Relaxed surfaces of Na3BSe3 (P63/m)

Miller indices refer to the conventional cell with roughly a = 8.3 Å, c = 5.9 Å. A slab's termination, or an adsorbate's site, needn't be the most stable one. Unless it was free, the lattice is the bulk crystal's, which may come from another functional.

A (0001) slab (4 B, 12 Na and 12 Se atoms), relaxed in r2SCAN:
28
Lattice="8.3554 0 0 -4.1777 7.236 0 0 0 23.7185" pbc="T T F"
Se -0.854 3.04 7.325
B 0 4.824 7.315
Se 1.972 4.976 7.325
Se -1.118 6.456 7.325
Na 5.68 0.55 7.537
Na 1.814 2.042 7.537
Na 5.039 4.644 7.537
Na -0.842 2.752 10.316
Na 2.215 5.13 10.316
Na -1.373 6.589 10.316
Se 5.386 0.852 10.425
Se 2.222 2.146 10.425
B 4.178 2.412 10.398
Se 4.925 4.238 10.425
Se -0.747 2.998 13.293
B 0 4.824 13.321
Se 1.955 5.09 13.293
Se -1.208 6.384 13.293
Na 5.551 0.647 13.403
Na 1.963 2.106 13.403
Na 5.02 4.484 13.403
Na -0.861 2.592 16.181
Na 2.364 5.194 16.181
Na -1.503 6.686 16.181
Se 5.296 0.78 16.393
Se 2.205 2.26 16.393
B 4.178 2.412 16.403
Se 5.032 4.196 16.393

A (10-11) slab (6 B, 18 Na and 18 Se atoms), relaxed in r2SCAN:
42
Lattice="8.3554 0 0 4.1777 9.3569 0 0 0 28.2412" pbc="T T F"
Na 6.58 1.159 7.68
Se 0.841 0.262 7.842
Na 5.228 5.433 8.211
Se 2.971 3.943 8.757
B 4.165 8.4 9.106
Na 7.504 8.862 9.161
Se 10.558 8.209 9.271
Se 6.158 3.124 9.648
B 4.18 2.865 9.828
Na 9.248 2.497 9.983
Se 5.354 7.297 10.277
Na 2.723 5.996 10.99
Se 3.49 1.537 11.13
Na 6.177 0.728 11.609
Na 6.425 4.976 11.995
Se 9.131 4.225 12.526
Na 5.595 9.003 12.66
Se 11.326 7.772 13.475
Na 3.358 3.149 13.599
B 8.373 2.853 13.722
Se 6.414 2.661 13.862
Se 6.119 6.787 14.379
B 4.16 6.596 14.519
Na 9.175 6.299 14.642
Se 1.208 1.677 14.766
Na 6.939 0.445 15.581
Se 3.402 5.223 15.715
Na 6.108 4.473 16.246
Na 6.356 8.72 16.632
Se 9.043 7.912 17.111
Na 9.81 3.453 17.252
Se 7.179 2.151 17.964
Na 3.285 6.951 18.258
B 8.353 6.584 18.413
Se 6.375 6.325 18.593
Se 1.976 1.24 18.97
Na 5.029 0.587 19.08
B 8.368 1.048 19.135
Se 9.562 5.505 19.484
Na 7.305 4.015 20.03
Se 11.692 9.186 20.399
Na 5.953 8.289 20.561

A (10-10) slab (4 B, 12 Na and 12 Se atoms), relaxed in r2SCAN:
28
Lattice="5.9323 0 0 0 8.3554 0 0 0 28.013" pbc="T T F"
Se 1.483 5.434 7.504
Na 4.449 5.836 7.548
Se 1.483 2.289 8.793
Na 4.449 1.955 9.003
B 1.483 4.239 9.079
Na 1.483 7.583 9.407
Se 4.449 7.623 9.835
Se 1.483 4.983 10.921
Na 4.449 5.026 11.342
B 4.449 0.021 11.664
Na 1.483 2.267 11.785
Se 4.449 1.977 11.914
Se 4.449 7.174 13.215
Na 1.483 6.945 13.295
Na 4.449 1.41 14.718
Se 1.483 1.182 14.798
Se 1.483 6.378 16.099
Na 4.449 6.088 16.228
B 1.483 8.335 16.349
Na 1.483 3.33 16.671
Se 4.449 3.373 17.092
Se 1.483 0.732 18.178
Na 4.449 0.773 18.606
B 4.449 4.117 18.934
Na 1.483 6.4 19.01
Se 4.449 6.066 19.22
Na 1.483 2.519 20.465
Se 4.449 2.922 20.509

A (10-12) slab (8 B, 24 Na and 24 Se atoms), relaxed in r2SCAN with the first 24 atoms held:
56
Lattice="8.3554 0 0 0 15.6407 0 0 0 26.2832" pbc="T T F"
Se 6.134 0.81 11.218
Na 2.239 8.71 11.185
B 4.178 0.581 11.312
Na 0.831 0.298 11.428
Se 4.941 7.852 11.537
Se 3.414 14.539 12.002
Na 7.525 6.453 12.111
B 4.178 6.169 12.227
Se 2.221 5.94 12.321
Na 6.116 13.681 12.353
Se 5.371 4.716 12.822
Na 1.408 12.35 12.899
Na 2.769 3.346 13.384
Se 7.162 10.979 13.461
Na 6.417 2.014 13.93
Se 1.956 9.756 13.962
B 0 9.526 14.056
Na 5.009 9.243 14.173
Se 0.763 1.157 14.282
Se 7.592 7.844 14.746
Na 3.347 15.398 14.855
B 0 15.115 14.971
Na 1.938 6.986 15.098
Se 6.399 14.885 15.065
Na 1.093 9.82 7.658
Se 7.075 8.457 7.9
B 8.236 7.011 8.524
Se 1.861 7.222 8.479
Se 0.837 14.432 8.721
Na 6.571 15.246 8.685
Na 4.901 6.953 8.78
Se 7.439 5.339 9.228
B 8.35 12.818 9.421
Se 6.387 12.578 9.547
Na 3.334 13.173 9.5
Na 1.741 4.627 9.783
Se 1.195 11.348 10.064
Na 5.575 3.448 10.319
Na 6.929 9.951 10.493
Se 3.014 2.02 10.665
Se 1.163 13.675 15.619
Na 5.604 5.745 15.79
Na 6.958 12.248 15.964
Se 2.983 4.348 16.219
Na 2.437 11.069 16.5
Se 6.146 3.117 16.736
Na 0.844 2.523 16.783
B 4.183 2.877 16.862
Se 5.094 10.357 17.055
Na 7.632 8.743 17.504
Na 5.962 0.449 17.598
Se 3.341 1.264 17.562
Se 2.317 8.474 17.804
B 4.297 8.685 17.759
Se 5.458 7.239 18.384
Na 3.084 5.875 18.625
